Relaxed point defects in BaGaBO3F2 (P63/m)

Each is one defect in a periodic cell, named by the atoms that it adds and removes. Nearby atoms may have rearranged, and its site needn't be the most stable one. Unless it was free, the lattice is the bulk crystal's, which may come from another functional.

N in place of one O atom (B8Ba8F16Ga8NO23, charge -1), relaxed in r2SCAN:
64
Lattice="0 0 9.5788 9.7883 0 0 4.8942 8.4769 0" pbc="T T T"
Ba 4.858 0 0.035
Ba 2.457 4.238 0.023
Ba 7.354 4.243 0.034
Ba 4.94 8.468 0.062
F 7.379 6.987 0.343
F 9.822 2.799 0.417
F 4.901 2.857 0.41
F 12.211 7.078 0.429
N 1.585 0.312 2.395
O 6.544 0.295 2.395
O 3.844 1.325 2.392
O 8.678 1.335 2.395
B 2.435 1.41 2.395
B 7.317 1.435 2.394
O 1.926 2.729 2.395
O 6.72 2.669 2.395
Ga 4.874 2.836 2.395
Ga 9.861 2.772 2.392
O 4.119 4.524 2.396
O 9.039 4.463 2.396
O 6.258 5.568 2.394
B 9.769 5.627 2.395
O 11.146 5.561 2.395
B 4.89 5.659 2.394
O 9.149 6.847 2.395
O 4.26 6.878 2.395
Ga 12.211 7.08 2.393
Ga 7.288 7.153 2.394
F 9.82 2.797 4.369
F 4.9 2.854 4.379
F 7.379 6.984 4.443
F 12.21 7.078 4.359
Ba 4.946 8.469 4.729
Ba 4.85 0.001 4.755
Ba 2.455 4.236 4.767
Ba 7.353 4.243 4.757
F 2.48 1.433 5.24
F 7.335 1.417 5.216
F 4.881 5.647 5.218
F 9.815 5.626 5.219
Ga 2.46 1.417 7.183
Ga 7.344 1.407 7.179
O 5.492 1.597 7.183
O 10.397 1.582 7.183
B 4.903 2.836 7.183
B 9.797 2.815 7.183
O 3.533 2.944 7.183
O 8.428 2.921 7.183
O 5.679 3.97 7.183
O 10.571 3.952 7.183
Ga 9.803 5.646 7.183
Ga 4.891 5.657 7.182
O 7.957 5.821 7.184
O 12.828 5.829 7.183
B 7.353 7.056 7.182
B 12.236 7.069 7.183
O 5.984 7.152 7.183
O 10.864 7.167 7.183
O 8.121 8.197 7.182
O 13.007 8.199 7.181
F 2.481 1.429 9.127
F 7.336 1.417 9.144
F 4.884 5.645 9.147
F 9.813 5.624 9.148

N in place of one O atom (B8Ba8F16Ga8NO23, charge +1), relaxed in r2SCAN:
64
Lattice="0 0 9.5788 9.7883 0 0 4.8942 8.4769 0" pbc="T T T"
F 7.251 7.119 0.256
F 9.79 2.8 0.41
F 12.211 7.033 0.383
F 4.882 2.776 0.496
Ga 7.339 6.949 2.09
O 1.831 2.438 2.312
B 9.781 5.594 2.348
O 9.149 6.823 2.313
O 4.298 6.864 2.325
Ga 12.236 7.027 2.342
O 6.577 0.241 2.356
O 8.733 1.243 2.362
B 7.362 1.367 2.367
O 6.789 2.614 2.406
Ga 4.948 2.835 2.449
Ga 9.784 2.769 2.373
O 4.12 4.495 2.42
O 9.018 4.459 2.357
O 6.27 5.51 2.41
O 11.15 5.516 2.378
B 4.882 5.632 2.388
O 3.907 1.301 2.589
B 2.561 1.351 2.651
N 1.796 0.079 2.916
F 7.343 7.798 4.16
F 9.8 2.82 4.322
F 12.245 7.052 4.325
F 4.974 2.895 4.411
Ba 5.019 0.039 4.828
Ba 7.372 4.18 4.792
Ba 12.242 4.276 4.825
Ba 9.634 0.027 4.876
F 7.34 1.434 5.235
F 2.463 1.591 5.235
F 4.984 5.696 5.207
F 9.712 5.716 5.193
O 10.541 3.984 7.147
O 7.89 5.842 7.148
O 8.103 8.213 7.099
Ga 2.447 1.432 7.176
Ga 7.318 1.435 7.211
O 5.477 1.594 7.201
O 10.379 1.605 7.193
B 4.886 2.839 7.203
B 9.786 2.84 7.178
O 8.41 2.932 7.193
O 5.679 3.958 7.177
Ga 4.919 5.652 7.18
Ga 9.741 5.661 7.173
O 12.855 5.841 7.16
B 7.316 7.09 7.161
O 10.855 7.145 7.196
B 12.224 7.056 7.202
O 5.946 7.204 7.185
O 12.969 8.217 7.22
O 3.523 2.951 7.251
F 2.442 1.34 9.141
F 4.906 5.627 9.144
F 9.713 5.645 9.133
F 7.322 1.422 9.17
Ba 4.917 0.021 9.541
Ba 9.705 0.018 9.482
Ba 7.339 4.16 9.537
Ba 2.447 4.187 9.562

N in place of one O atom (B8Ba8F16Ga8NO23, atomic moments summing to 0.7 μB), relaxed in r2SCAN:
64
Lattice="0 0 9.5788 9.7883 0 0 4.8942 8.4769 0" pbc="T T T"
Ba 4.874 0.004 0.011
F 4.91 2.837 0.444
F 9.744 2.829 0.388
F 7.293 7.074 0.414
F 12.224 7.074 0.423
O 1.849 2.688 2.261
O 6.575 0.281 2.392
O 8.73 1.296 2.368
O 3.841 1.369 2.437
B 7.359 1.408 2.384
B 2.475 1.479 2.414
O 6.779 2.652 2.397
Ga 9.783 2.828 2.356
Ga 4.937 2.862 2.407
O 4.105 4.523 2.405
O 9.015 4.518 2.379
O 6.256 5.513 2.388
B 4.889 5.65 2.386
O 11.158 5.557 2.391
B 9.787 5.654 2.375
O 4.305 6.891 2.365
O 9.18 6.885 2.357
Ga 7.32 7.03 2.386
Ga 12.242 7.067 2.392
N 1.715 0.28 2.643
F 9.829 2.817 4.312
F 4.936 2.858 4.371
F 7.404 6.979 4.39
F 12.249 7.063 4.354
Ba 2.452 4.247 4.786
Ba 7.36 4.235 4.792
Ba 4.883 8.457 4.823
Ba 9.78 8.468 4.781
F 2.477 1.436 5.238
F 7.348 1.393 5.221
F 4.898 5.644 5.219
F 9.814 5.637 5.219
Ga 2.454 1.413 7.19
Ga 7.329 1.413 7.181
O 5.48 1.586 7.176
O 10.389 1.586 7.184
B 4.892 2.827 7.187
B 9.788 2.821 7.184
O 3.523 2.937 7.207
O 8.418 2.918 7.175
O 5.673 3.956 7.184
O 10.558 3.958 7.184
Ga 4.892 5.642 7.18
Ga 9.79 5.652 7.182
O 7.94 5.823 7.182
O 12.829 5.83 7.168
B 7.342 7.059 7.183
B 12.231 7.065 7.191
O 5.97 7.155 7.188
O 10.862 7.17 7.186
O 8.111 8.196 7.184
O 13.003 8.2 7.213
F 7.32 1.421 9.146
F 4.874 5.644 9.142
F 9.783 5.652 9.147
F 2.437 1.397 9.155
Ba 14.652 8.465 9.539
Ba 7.337 4.247 9.567
Ba 12.236 4.244 9.57

N in place of one O atom (B16Ba16F32Ga16NO47, charge +3, atomic moments summing to 1.5 μB), loosely relaxed in r2SCAN:
128
Lattice="-7.3413 -4.2385 -9.5788 -7.3413 -4.2385 9.5788 -12.2354 4.2385 0" pbc="T T T"
O -8.361 -2.927 -7.253
O -10.514 -3.957 -7.177
O -13.234 -2.932 -7.18
B -14.592 -2.84 -7.171
B -9.739 -2.826 -7.208
Ga -17.021 -1.836 -7.152
O -15.199 -1.599 -7.193
O -10.334 -1.583 -7.189
Ga -12.184 -1.383 -7.182
O -16.691 0.753 -7.052
N -17.769 0.075 -6.911
F -7.237 -1.429 -5.359
F -9.816 -5.663 -5.19
F -17.066 -1.62 -5.237
F -12.216 -1.365 -5.239
Ba -12.221 -4.183 -4.838
Ba -7.437 -4.278 -4.71
Ba -14.674 -0.084 -4.737
F -14.657 -2.854 -4.4
F -17.147 1.342 -4.39
F -19.609 -2.851 -4.345
F -9.75 -2.837 -4.347
Ga -14.718 -2.82 -2.454
O -16.565 -2.677 -2.454
B -12.238 -1.406 -2.466
O -3.827 -1.315 -2.469
O -11.472 -0.268 -2.478
Ga -17.124 1.397 -2.461
Ga -12.227 -7.042 -2.448
O -16.044 -5.622 -2.425
O -9.058 -4.555 -2.357
O -18.83 -4.527 -2.355
O -13.935 -4.51 -2.383
Ga -19.605 -2.837 -2.396
Ga -9.791 -2.844 -2.391
O -21.467 -2.691 -2.369
O -6.749 -2.669 -2.427
O -11.632 -2.642 -2.442
B -17.155 -1.436 -2.423
B -7.347 -1.433 -2.403
O -18.526 -1.329 -2.398
O -13.607 -1.326 -2.444
O -8.717 -1.331 -2.367
O -16.375 -0.308 -2.413
O -6.575 -0.301 -2.419
Ga -12.263 1.41 -2.435
O -14.115 1.555 -2.433
B -14.698 2.796 -2.442
B -14.679 -5.659 -2.336
B -22.043 -1.457 -2.271
O -14.031 -6.885 -2.236
O -11.175 -5.613 -2.035
F -17.173 -7.116 -0.469
F -14.76 -2.753 -0.478
F -4.885 -2.799 -0.48
F -12.256 1.397 -0.473
F -9.825 -2.91 -0.411
F -19.68 -2.778 -0.421
F -7.327 1.358 -0.43
Ba -21.895 -4.454 -0.058
Ba -12.41 -3.912 -0.09
Ba -9.822 -0.048 -0.08
Ba -19.418 0.076 -0.089
Ba -17.143 -4.221 -0.03
Ba -14.725 0.015 -0.012
Ba -4.882 -0.029 -0.005
Ba -12.411 4.127 -0.044
F -12.418 -7.146 0.298
F -14.762 -5.606 0.338
F -19.544 -5.65 0.436
F -17.173 -1.393 0.437
F -12.247 -1.314 0.43
F -14.711 2.792 0.445
F -7.393 -1.447 0.465
F -9.815 2.772 0.547
F -22.846 -1.989 1.248
B -12.06 -6.588 1.547
O -12.809 -5.632 2.099
O -20.128 -1.542 2.198
Ga -14.7 -5.601 2.287
O -10.645 -3.831 2.336
B -19.585 -2.828 2.323
O -20.387 -3.934 2.358
O -15.466 -3.921 2.352
O -18.229 -2.923 2.402
O -13.338 -2.853 2.381
O -8.485 -2.939 2.433
B -14.711 -2.774 2.384
B -4.914 -2.81 2.408
B -9.84 -2.702 2.376
O -5.503 -1.568 2.396
O -15.322 -1.549 2.409
O -10.399 -1.478 2.366
Ga -17.163 -1.387 2.398
Ga -7.351 -1.424 2.417
Ga -12.269 -1.338 2.409
O -17.944 0.304 2.413
O -13.139 0.299 2.425
O -8.082 0.3 2.423
O -10.958 1.14 2.403
O -15.786 1.317 2.418
B -12.312 1.389 2.416
O -12.825 2.657 2.413
Ga -14.692 2.811 2.423
Ga -9.53 -5.213 2.549
F -22.169 -1.595 4.205
F -7.33 -1.459 4.371
F -17.158 -1.375 4.375
F -12.222 -1.409 4.359
Ba -17.119 -4.221 4.765
Ba -12.324 -4.233 4.784
Ba -14.675 -0.023 4.765
Ba -9.805 -0.104 4.874
Ba -19.458 0.054 4.9
F -9.784 -2.946 5.172
F -14.715 -2.849 5.216
F -19.628 -2.747 5.179
F -4.843 -2.77 5.257
O -9.009 -4.556 7.15
O -11.651 -2.664 7.121
Ga -14.691 -2.862 7.17
Ga -9.811 -2.878 7.155
O -16.53 -2.608 7.218
B -12.247 -1.432 7.17
O -18.523 -1.31 7.191
O -13.622 -1.34 7.178
B -17.16 -1.395 7.268
O -16.421 -0.229 7.403

N in place of one O atom (B16Ba16F32Ga16NO47, charge +2, atomic moments summing to 0.7 μB), relaxed in r2SCAN:
128
Lattice="-7.3413 -4.2385 -9.5788 -7.3413 -4.2385 9.5788 -12.2354 4.2385 0" pbc="T T T"
O -10.539 -3.953 -7.158
O -13.273 -2.935 -7.16
O -8.4 -2.909 -7.231
B -9.771 -2.813 -7.19
O -10.383 -1.579 -7.177
Ga -12.231 -1.39 -7.167
B -14.643 -2.866 -7.14
Ga -17.12 -1.645 -7.103
O -15.264 -1.643 -7.143
N -17.806 0.128 -7.132
F -7.211 -1.44 -5.346
F -9.809 -5.651 -5.182
F -12.239 -1.368 -5.217
F -17.107 -1.581 -5.127
Ba -12.215 -4.183 -4.817
Ba -14.727 -0.091 -4.761
Ba -19.578 -0.012 -4.785
F -14.662 -2.864 -4.367
F -17.13 1.348 -4.375
F -19.619 -2.852 -4.325
F -9.725 -2.827 -4.345
Ga -12.228 -7.034 -2.452
O -11.462 -0.263 -2.458
O -16.045 -5.608 -2.411
O -9.039 -4.554 -2.363
O -13.934 -4.503 -2.36
Ga -19.62 -2.833 -2.373
Ga -14.716 -2.813 -2.42
Ga -9.769 -2.843 -2.389
O -21.48 -2.685 -2.361
O -16.559 -2.678 -2.413
O -6.738 -2.666 -2.41
O -11.613 -2.635 -2.435
B -17.155 -1.439 -2.398
B -12.225 -1.401 -2.449
B -7.334 -1.429 -2.39
O -18.524 -1.332 -2.372
O -13.597 -1.326 -2.42
O -8.704 -1.326 -2.351
O -3.827 -1.308 -2.443
O -16.375 -0.309 -2.39
O -6.563 -0.296 -2.416
Ga -17.113 1.399 -2.44
Ga -12.266 1.406 -2.424
O -14.119 1.562 -2.416
B -14.697 2.805 -2.419
O -14.038 -6.883 -2.264
B -14.68 -5.653 -2.333
O -18.832 -4.516 -2.334
B -22.046 -1.444 -2.306
O -11.184 -5.574 -2.137
F -17.169 -7.106 -0.453
F -4.876 -2.813 -0.461
F -12.267 1.393 -0.459
F -9.803 -2.921 -0.407
F -19.702 -2.765 -0.396
F -14.746 -2.743 -0.443
F -7.317 1.349 -0.426
Ba -12.379 -3.924 -0.083
Ba -19.427 0.073 -0.063
Ba -21.968 -4.46 0
Ba -17.151 -4.235 -0.006
Ba -14.709 0.022 0.009
Ba -9.792 -0.016 -0.015
Ba -4.876 -0.02 0.012
Ba -12.364 4.147 0.006
F -12.43 -6.965 0.149
F -14.786 -5.621 0.342
F -19.581 -5.643 0.449
F -17.17 -1.406 0.45
F -12.232 -1.316 0.442
F -7.341 -1.453 0.469
F -9.792 2.712 0.468
F -14.695 2.806 0.464
F -22.779 -1.855 1.078
B -12.081 -6.597 1.498
O -12.784 -5.614 2.086
O -23.902 -3.494 2.234
Ga -14.663 -5.632 2.291
O -20.133 -1.538 2.256
O -20.405 -3.929 2.382
O -15.445 -3.944 2.367
O -10.614 -3.829 2.411
O -18.238 -2.928 2.413
O -13.326 -2.855 2.389
O -8.452 -2.929 2.446
B -19.596 -2.826 2.353
B -14.7 -2.793 2.394
B -4.885 -2.817 2.422
B -9.807 -2.707 2.418
O -15.319 -1.569 2.418
O -5.469 -1.574 2.418
O -10.381 -1.486 2.392
Ga -17.159 -1.402 2.411
Ga -12.243 -1.351 2.423
Ga -7.315 -1.439 2.432
Ga -2.447 -1.413 2.438
O -8.081 0.244 2.447
O -17.917 0.299 2.423
O -13.108 0.285 2.438
O -10.928 1.169 2.436
O -15.757 1.308 2.43
B -12.285 1.382 2.437
O -12.82 2.646 2.43
Ga -9.588 -5.293 2.525
F -22.206 -1.642 4.199
F -7.291 -1.469 4.398
F -17.154 -1.39 4.384
F -12.216 -1.415 4.377
Ba -17.118 -4.231 4.768
Ba -12.307 -4.235 4.782
Ba -14.658 -0.028 4.783
Ba -9.795 -0.067 4.857
Ba -19.488 0.036 4.887
F -9.776 -2.936 5.196
F -14.704 -2.847 5.22
F -19.634 -2.749 5.188
F -17.083 1.435 5.247
O -11.65 -2.653 7.144
O -9.01 -4.547 7.171
Ga -14.684 -2.855 7.179
Ga -9.81 -2.864 7.172
O -16.521 -2.602 7.215
B -12.249 -1.421 7.191
O -18.523 -1.314 7.198
O -13.624 -1.331 7.192
B -17.159 -1.394 7.275
O -16.425 -0.222 7.404

Zn in place of one B atom (B7Ba8F16Ga8O24Zn, charge -1), relaxed in r2SCAN:
64
Lattice="0 0 9.5788 9.7883 0 0 4.8942 8.4769 0" pbc="T T T"
Ba 4.908 8.449 0.05
Ba 4.908 0.025 0.058
Ba 12.211 4.241 0.052
F 4.994 2.905 0.387
F 9.675 2.874 0.384
F 7.361 6.945 0.386
F 12.236 7.068 0.413
O 6.688 0.289 2.392
O 4.266 1.214 2.394
O 8.81 1.322 2.391
Zn 2.451 1.412 2.394
B 7.447 1.421 2.391
O 6.892 2.675 2.393
Ga 5.04 2.828 2.392
Ga 9.715 2.947 2.39
O 11.502 3.082 2.394
O 4.085 4.426 2.395
O 8.922 4.629 2.394
O 6.217 5.413 2.394
B 4.852 5.557 2.394
O 11.091 5.645 2.392
B 9.731 5.737 2.392
O 4.25 6.78 2.393
Ga 7.275 6.941 2.392
O 9.136 6.967 2.394
Ga 12.237 7.064 2.394
O 6.263 8.419 2.395
F 4.993 2.903 4.398
F 9.674 2.872 4.397
F 7.361 6.943 4.398
F 12.236 7.065 4.374
Ba 4.911 0.025 4.738
Ba 12.211 4.241 4.74
Ba 4.906 8.452 4.741
Ba 7.34 4.237 4.834
F 2.447 1.412 5.19
F 7.345 1.374 5.22
F 4.861 5.667 5.222
F 9.821 5.668 5.222
Ga 2.448 1.413 7.183
Ga 7.351 1.385 7.181
O 5.503 1.6 7.184
O 10.394 1.592 7.183
B 4.896 2.829 7.182
B 9.785 2.824 7.182
O 3.524 2.919 7.182
O 8.413 2.91 7.183
O 5.657 3.974 7.182
O 10.549 3.964 7.182
Ga 4.867 5.657 7.183
Ga 9.81 5.671 7.184
O 7.959 5.831 7.184
O 12.808 5.819 7.184
O 5.977 7.15 7.183
B 7.346 7.061 7.183
B 12.236 7.064 7.185
O 10.871 7.192 7.185
O 8.109 8.205 7.182
O 13.03 8.182 7.184
F 7.344 1.375 9.142
F 4.861 5.666 9.144
F 9.821 5.667 9.144
F 2.447 1.411 9.176
Ba 7.34 4.243 9.537

Zn in place of one B atom (B7Ba8F16Ga8O24Zn, charge +1, atomic moments summing to 1.8 μB), loosely relaxed in r2SCAN:
64
Lattice="0 0 9.5788 9.7883 0 0 4.8942 8.4769 0" pbc="T T T"
F 9.786 2.81 0.448
F 12.24 7.065 0.437
F 4.879 2.835 0.451
F 7.361 7.076 0.454
Zn 2.453 1.413 1.634
O 1.441 0.067 2.415
O 6.583 0.288 2.382
O 4.119 1.207 2.415
O 8.742 1.289 2.395
B 7.377 1.414 2.392
O 6.827 2.669 2.389
Ga 4.994 2.881 2.415
Ga 9.695 2.886 2.412
O 1.791 2.959 2.411
O 4.089 4.504 2.394
O 8.965 4.582 2.39
O 6.244 5.47 2.39
B 4.883 5.625 2.393
O 11.153 5.556 2.385
B 9.782 5.681 2.393
O 4.305 6.874 2.382
Ga 7.351 6.948 2.419
O 9.207 6.929 2.395
Ga 12.244 7.066 2.425
F 9.746 2.834 4.358
F 4.916 2.859 4.36
F 7.365 7.024 4.362
F 12.242 7.069 4.359
Ba 9.786 0.008 4.803
Ba 2.454 4.237 4.794
Ba 7.343 4.235 4.833
Ba 9.785 8.473 4.795
F 2.444 1.411 5.211
F 7.332 1.41 5.203
F 9.795 5.64 5.203
F 4.9 5.658 5.204
Ga 2.445 1.41 7.127
Ga 7.335 1.424 7.145
Ga 4.907 5.646 7.146
Ga 9.78 5.637 7.144
B 12.234 7.062 7.14
O 5.485 1.579 7.18
B 4.886 2.812 7.205
B 9.801 2.823 7.203
O 8.431 2.918 7.177
O 5.653 3.949 7.177
O 10.57 3.958 7.178
O 7.937 5.841 7.178
O 12.84 5.831 7.154
B 7.335 7.073 7.205
O 5.966 7.171 7.18
O 10.865 7.154 7.155
O 12.999 8.202 7.155
O 10.405 1.586 7.251
O 3.512 2.906 7.252
O 8.103 8.217 7.251
F 7.344 1.402 9.12
F 4.887 5.651 9.121
F 9.794 5.652 9.119
F 2.445 1.409 9.29
Ba 7.343 4.238 9.533
Ba 12.24 4.366 9.51
Ba 9.902 8.409 9.508
Ba 14.569 8.414 9.501

Mg in place of one Ga atom (B8Ba8F16Ga7MgO24, charge -1), loosely relaxed in r2SCAN:
64
Lattice="0 0 9.5788 9.7883 0 0 4.8942 8.4769 0" pbc="T T T"
Ba 4.894 0.003 0.025
Ba 9.784 0.047 0.056
Ba 7.381 4.221 0.053
Ba 12.199 4.207 0.057
F 4.886 2.829 0.42
F 9.788 2.83 0.394
F 7.346 7.059 0.419
F 12.24 7.074 0.42
O 1.701 0.289 2.394
O 6.503 0.253 2.395
O 8.671 1.217 2.393
O 3.872 1.264 2.393
B 2.496 1.43 2.394
B 7.333 1.362 2.393
O 6.739 2.619 2.393
O 1.954 2.661 2.392
Ga 4.895 2.809 2.392
Mg 9.791 2.826 2.393
O 4.137 4.508 2.395
O 8.953 4.599 2.394
O 6.264 5.565 2.394
O 11.136 5.57 2.393
B 4.895 5.65 2.394
B 9.749 5.683 2.393
O 4.286 6.878 2.394
O 9.204 6.957 2.393
Ga 7.353 7.074 2.394
Ga 12.224 7.07 2.394
F 4.886 2.828 4.365
F 9.787 2.828 4.39
F 7.345 7.056 4.367
F 12.24 7.073 4.369
Ba 9.789 0.055 4.733
Ba 7.387 4.218 4.736
Ba 12.193 4.204 4.732
Ba 4.888 0.004 4.763
F 2.46 1.395 5.223
F 7.321 1.407 5.221
F 4.893 5.65 5.219
F 9.795 5.67 5.221
Ga 2.449 1.408 7.183
Ga 7.335 1.412 7.18
O 5.483 1.589 7.183
O 10.392 1.592 7.184
B 4.889 2.829 7.182
B 9.788 2.825 7.183
O 3.518 2.928 7.183
O 8.417 2.919 7.184
O 5.667 3.957 7.181
O 10.553 3.965 7.183
Ga 4.894 5.648 7.181
Ga 9.787 5.655 7.181
O 7.938 5.821 7.183
O 12.831 5.829 7.182
B 7.338 7.057 7.182
B 12.24 7.065 7.183
O 5.972 7.163 7.182
O 10.868 7.171 7.183
O 8.116 8.191 7.182
O 13.011 8.203 7.181
F 2.459 1.393 9.144
F 7.322 1.408 9.142
F 4.893 5.647 9.143
F 9.794 5.666 9.142

Mg in place of one Ga atom (B8Ba8F16Ga7MgO24, charge +1, atomic moments summing to 1.8 μB), loosely relaxed in r2SCAN:
64
Lattice="0 0 9.5788 9.7883 0 0 4.8942 8.4769 0" pbc="T T T"
F 4.894 2.84 0.459
F 9.789 2.823 0.481
F 7.333 7.063 0.453
F 12.238 7.056 0.458
O 6.525 0.226 2.397
O 1.699 0.292 2.397
O 8.619 1.201 2.388
O 3.89 1.287 2.397
B 2.523 1.371 2.393
B 7.275 1.372 2.39
O 1.999 2.621 2.384
O 6.755 2.626 2.388
Ga 4.905 2.885 2.392
Mg 9.788 2.85 2.395
O 4.083 4.545 2.393
O 8.944 4.66 2.4
O 6.252 5.512 2.393
O 11.126 5.547 2.394
B 4.888 5.659 2.393
B 9.776 5.727 2.394
O 4.328 6.913 2.394
Ga 7.301 7.038 2.39
O 9.189 6.969 2.39
Ga 12.269 7.011 2.394
F 4.898 2.841 4.324
F 9.792 2.82 4.308
F 7.336 7.058 4.329
F 12.239 7.055 4.332
Ba 0.006 0.009 4.835
Ba 4.891 0.001 4.85
Ba 7.351 4.229 4.826
Ba 12.222 4.237 4.832
F 2.459 1.407 5.217
F 7.331 1.401 5.214
F 4.892 5.65 5.222
F 9.787 5.661 5.216
Ga 2.45 1.413 7.183
Ga 7.341 1.411 7.179
O 5.488 1.588 7.184
O 10.391 1.591 7.184
B 4.895 2.828 7.184
B 9.788 2.824 7.183
O 3.524 2.93 7.183
O 8.418 2.922 7.184
O 5.671 3.958 7.184
O 10.556 3.963 7.183
Ga 4.894 5.65 7.181
Ga 9.786 5.652 7.179
O 7.936 5.826 7.185
O 12.828 5.825 7.185
B 7.339 7.062 7.182
B 12.237 7.062 7.185
O 5.971 7.167 7.181
O 10.866 7.168 7.184
O 8.116 8.197 7.181
O 13.01 8.197 7.183
F 7.329 1.401 9.148
F 4.893 5.649 9.142
F 9.787 5.659 9.146
F 2.461 1.404 9.15
Ba 0.006 0.009 9.535
Ba 7.354 4.234 9.545
Ba 12.219 4.234 9.536
Ba 9.784 8.472 9.52

Mg in place of one Ga atom (B8Ba8F16Ga7MgO24, atomic moments summing to 0.9 μB), loosely relaxed in r2SCAN:
64
Lattice="0 0 9.5788 9.7883 0 0 4.8942 8.4769 0" pbc="T T T"
Ba 2.431 4.205 0.006
F 4.898 2.822 0.436
F 9.769 2.841 0.434
F 7.34 7.064 0.438
F 12.252 7.063 0.436
O 6.503 0.237 2.392
O 1.69 0.301 2.397
O 8.651 1.194 2.391
O 3.859 1.28 2.394
B 2.492 1.42 2.396
B 7.311 1.356 2.391
O 6.758 2.616 2.392
O 1.948 2.656 2.394
Ga 4.908 2.82 2.392
Mg 9.776 2.816 2.391
O 4.13 4.51 2.394
O 8.972 4.636 2.396
O 6.275 5.534 2.394
B 4.906 5.64 2.393
O 11.141 5.579 2.393
B 9.78 5.719 2.393
O 4.321 6.88 2.393
O 9.191 6.964 2.394
Ga 7.315 7.073 2.389
Ga 12.265 7.066 2.393
F 4.895 2.819 4.347
F 9.772 2.838 4.347
F 7.342 7.061 4.343
F 12.25 7.062 4.351
Ba 4.895 0.02 4.808
Ba 9.787 0.032 4.796
Ba 2.433 4.209 4.785
Ba 7.347 4.213 4.802
F 2.454 1.4 5.225
F 7.327 1.402 5.215
F 4.893 5.646 5.216
F 9.791 5.67 5.216
Ga 2.449 1.411 7.189
Ga 7.336 1.408 7.175
O 5.484 1.588 7.183
O 10.39 1.593 7.183
B 4.891 2.828 7.182
B 9.786 2.826 7.182
O 3.52 2.929 7.182
O 8.415 2.919 7.184
O 5.668 3.957 7.183
O 10.552 3.966 7.182
Ga 4.892 5.649 7.178
Ga 9.787 5.656 7.183
O 7.937 5.824 7.182
O 12.827 5.826 7.183
B 7.337 7.06 7.181
B 12.239 7.063 7.184
O 5.97 7.166 7.181
O 10.867 7.171 7.183
O 8.115 8.194 7.181
O 13.012 8.199 7.183
F 7.326 1.403 9.14
F 4.893 5.644 9.141
F 9.792 5.668 9.149
F 2.454 1.399 9.152
Ba 4.887 0.017 9.564
Ba 9.794 0.03 9.576
Ba 7.35 4.225 9.574

Cs in place of one Ba atom (B8Ba7CsF16Ga8O24, charge -1), loosely relaxed in r2SCAN:
64
Lattice="0 0 9.5788 9.7883 0 0 4.8942 8.4769 0" pbc="T T T"
Ba 4.875 0.004 0
Ba 7.339 4.262 0.001
F 4.898 2.827 0.408
F 9.774 2.972 0.481
F 7.483 7.014 0.476
F 12.112 6.985 0.477
O 6.586 0.293 2.388
O 3.836 1.305 2.37
B 2.464 1.392 2.424
B 7.355 1.433 2.418
O 1.859 2.626 2.391
O 6.745 2.664 2.364
Ga 4.898 2.821 2.359
Ga 9.8 2.846 2.415
O 4.114 4.5 2.37
B 4.874 5.647 2.42
O 6.246 5.556 2.394
Ga 7.36 7.045 2.406
Ga 12.218 7.062 2.409
O 1.718 0.253 2.51
O 8.714 1.357 2.506
O 8.997 4.534 2.463
O 11.158 5.523 2.46
B 9.792 5.652 2.461
O 4.26 6.861 2.506
O 9.223 6.899 2.463
F 4.899 2.829 4.325
F 9.846 2.869 4.391
F 7.351 6.996 4.386
F 12.178 7.101 4.39
Ba 4.89 0.012 4.782
Ba 9.789 0.01 4.788
Ba 7.354 4.231 4.781
Ba 12.227 4.24 4.78
F 2.512 1.383 5.17
F 7.338 1.48 5.176
F 4.844 5.607 5.18
F 9.793 5.657 5.232
Ga 2.473 1.413 7.146
O 5.47 1.577 7.107
O 10.428 1.611 7.053
B 4.898 2.823 7.103
B 9.817 2.827 7.144
O 3.533 2.953 7.096
O 5.694 3.941 7.105
B 7.338 7.04 7.141
O 5.978 7.115 7.059
B 12.222 7.078 7.15
O 12.966 8.218 7.066
Ga 7.332 1.432 7.152
O 8.445 2.922 7.184
O 10.582 3.97 7.197
Ga 4.89 5.628 7.162
Ga 9.794 5.645 7.194
O 7.951 5.809 7.193
O 12.829 5.845 7.179
O 10.85 7.167 7.198
O 8.104 8.182 7.168
F 2.563 1.503 9.078
F 7.21 1.47 9.087
F 4.909 5.502 9.092
F 9.792 5.648 9.147
Ba 2.453 4.24 9.574
Cs 4.906 8.465 9.577

Cs in place of one Ba atom (B8Ba7CsF16Ga8O24, charge +1), loosely relaxed in r2SCAN:
64
Lattice="0 0 9.5788 9.7883 0 0 4.8942 8.4769 0" pbc="T T T"
Ba 4.902 0.016 0.026
Ba 2.476 4.193 0.073
Ba 7.324 4.235 0.095
Cs 4.862 8.368 0.098
F 4.878 2.775 0.392
F 9.775 2.971 0.464
F 12.061 6.933 0.48
F 7.517 6.996 0.466
Ga 4.893 2.773 2.349
O 6.579 0.264 2.414
O 3.821 1.269 2.353
B 2.45 1.367 2.403
B 7.35 1.403 2.427
O 1.852 2.604 2.394
O 6.733 2.633 2.369
Ga 9.789 2.826 2.401
O 4.128 4.455 2.362
O 8.982 4.516 2.444
B 4.864 5.615 2.417
O 6.237 5.562 2.378
Ga 7.379 7.035 2.395
Ga 12.175 7.027 2.437
O 1.709 0.229 2.487
O 8.706 1.339 2.503
O 11.153 5.476 2.494
B 9.788 5.624 2.466
O 4.21 6.805 2.522
O 9.239 6.878 2.459
F 4.855 2.766 4.321
F 9.821 2.871 4.391
F 7.373 6.987 4.377
F 12.152 7.071 4.463
Ba 4.915 8.39 4.621
Ba 4.861 0.006 4.743
Ba 2.476 4.179 4.695
Ba 7.321 4.23 4.657
F 7.274 1.431 5.24
F 4.905 5.557 5.203
F 2.292 1.403 5.299
F 9.78 5.639 5.312
O 9.02 0.68 7.042
O 5.97 7.226 7.039
O 5.469 1.526 7.128
Ga 7.341 1.691 7.144
B 4.889 2.774 7.108
O 3.526 2.933 7.109
O 8.392 3.244 7.147
O 5.736 3.854 7.074
Ga 5.126 5.595 7.134
B 7.321 7.104 7.141
Ga 2.481 1.389 7.183
O 10.141 1.637 7.179
B 9.707 2.982 7.166
O 10.655 3.947 7.188
Ga 9.629 5.556 7.196
O 7.831 5.834 7.202
O 13.039 5.972 7.159
B 12.017 6.674 7.155
O 10.857 7.171 7.183
O 8.147 8.195 7.183
F 2.391 1.506 9.044
F 7.26 1.462 9.022
F 4.971 5.462 9.028
F 9.799 5.638 9.071
